Relaxed point defects in NiNb2O6 (Pbcn)

Each is one defect in a periodic cell, named by the atoms that it adds and removes. Nearby atoms may have rearranged, and its site needn't be the most stable one. Unless it was free, the lattice is the bulk crystal's, which may come from another functional.

One O vacancy (Nb32Ni16O95, net moment 30 μB), relaxed in r2SCAN:
143
Lattice="0 11.372 0 0 -5.686 -10.0268 -14.0394 -11.372 0" pbc="T T T"
O -10.449 -12.088 -9.651
O -10.619 -9.227 -9.654
O -10.445 -6.387 -9.66
O -10.609 -3.549 -9.671
O -5.931 -9.196 -9.583
O -5.703 -6.308 -9.617
O -5.919 -3.51 -9.585
O -1.322 -3.461 -9.627
O -1.096 -0.663 -9.582
O -5.707 -0.63 -9.624
O -1.323 2.218 -9.618
O -1.082 5.018 -9.565
Ni -14.03 -16.178 -8.766
Nb -11.861 -13.201 -8.808
Nb -9.266 -10.34 -8.816
Ni -7.022 -7.677 -8.771
Nb -11.828 -7.476 -8.785
Nb -9.237 -4.66 -8.834
Ni -7.017 -1.992 -8.774
Ni -0.009 0.867 -8.77
Nb -4.789 -4.656 -8.739
Nb -2.228 -1.81 -8.746
Nb -4.801 1.028 -8.739
Nb -2.219 3.872 -8.736
O -12.774 -14.826 -8.018
O -12.954 -12.026 -7.956
O -8.123 -9.211 -7.96
O -8.122 -3.516 -7.963
O -12.73 -9.135 -7.923
O -3.587 -6.383 -7.881
O -12.904 -6.311 -7.888
O -8.335 -6.312 -7.932
O -3.414 -3.558 -7.886
O -3.599 -0.709 -7.889
O -8.341 -0.641 -7.923
O -3.441 2.133 -7.886
O -10.61 -7.83 -7.152
O -10.445 -4.988 -7.161
O -10.456 -10.683 -7.148
O -5.926 -7.882 -7.077
O -5.702 -5.078 -7.111
O -10.628 -2.159 -7.13
O -5.923 -2.201 -7.076
O -1.322 -2.225 -7.112
O -5.713 0.6 -7.112
O -1.099 0.649 -7.076
O -1.33 3.443 -7.115
O -1.018 6.367 -7.02
Nb -11.699 -3.74 -6.398
Nb -11.817 -9.57 -6.301
Nb -9.234 -6.721 -6.297
Ni -7.022 -3.726 -6.266
Nb -9.199 -1.007 -6.275
Ni -0.013 -0.876 -6.263
Ni -7.021 1.97 -6.267
Nb -4.793 -6.733 -6.239
Ni -13.977 -6.484 -6.205
Nb -2.212 -3.883 -6.229
Nb -4.795 -1.049 -6.232
Nb -2.222 1.807 -6.239
O -12.944 -10.721 -5.457
O -8.121 -7.883 -5.454
O -8.113 -2.199 -5.451
O -12.722 -7.899 -5.422
O -8.343 -5.082 -5.418
O -3.583 -4.995 -5.378
O -12.774 -2.306 -5.415
O -3.424 -2.153 -5.378
O -8.344 0.603 -5.407
O -3.597 0.696 -5.383
O -3.422 3.544 -5.378
O -10.478 -6.372 -4.665
O -10.477 -0.728 -4.652
O -10.613 -9.234 -4.647
O -5.701 -6.307 -4.61
O -10.624 -3.576 -4.591
O -5.927 -3.506 -4.57
O -1.305 -3.464 -4.598
O -1.1 -0.658 -4.569
O -5.704 -0.623 -4.605
O -5.929 2.183 -4.573
O -1.316 2.229 -4.605
O -1.055 5.042 -4.573
Ni -7.023 -7.662 -3.759
Nb -11.819 -7.481 -3.793
Nb -9.253 -4.653 -3.773
Nb -11.822 -1.829 -3.788
Ni -0.004 0.862 -3.761
Nb -9.268 1.042 -3.76
Ni -0.006 6.546 -3.78
Nb -4.792 -4.653 -3.734
Ni -7.02 -1.985 -3.75
Nb -2.227 -1.806 -3.722
Nb -4.791 1.04 -3.734
Nb -2.21 3.892 -3.738
O -12.95 -12.048 -2.952
O -12.946 -6.307 -2.975
O -12.731 -9.147 -2.923
O -8.35 -6.319 -2.905
O -12.74 -3.486 -2.916
O -8.123 -3.495 -2.934
O -3.429 -3.544 -2.878
O -3.592 -0.701 -2.875
O -8.356 -0.627 -2.917
O -3.426 2.148 -2.881
O -8.119 2.182 -2.948
O -3.586 4.982 -2.88
O -10.615 -7.839 -2.153
O -5.701 -5.079 -2.105
O -10.456 -4.998 -2.113
O -10.636 -2.153 -2.133
O -5.927 -2.194 -2.06
O -1.319 -2.234 -2.095
O -5.7 0.611 -2.103
O -1.097 0.649 -2.064
O -10.455 0.69 -2.141
O -5.924 3.493 -2.069
O -1.313 3.455 -2.109
O -1.117 6.322 -2.044
Nb -11.833 -9.564 -1.289
Nb -9.255 -6.742 -1.27
Nb -11.829 -3.89 -1.281
Ni -7.019 -3.725 -1.253
Nb -9.254 -1.063 -1.283
Ni -7.008 1.968 -1.257
Ni -0.006 4.823 -1.265
Nb -4.795 -1.045 -1.219
Nb -2.228 1.801 -1.228
Nb -4.796 4.642 -1.225
Nb -2.235 7.484 -1.221
Ni -0.005 10.497 -1.247
O -12.943 -10.727 -0.447
O -12.725 -7.902 -0.446
O -8.339 -5.085 -0.403
O -12.954 -5.036 -0.433
O -12.728 -2.226 -0.389
O -8.122 -2.202 -0.438
O -3.433 -2.147 -0.367
O -8.328 0.598 -0.423
O -3.591 0.693 -0.37
O -8.116 3.478 -0.441
O -3.429 3.536 -0.373
O -3.603 6.376 -0.366
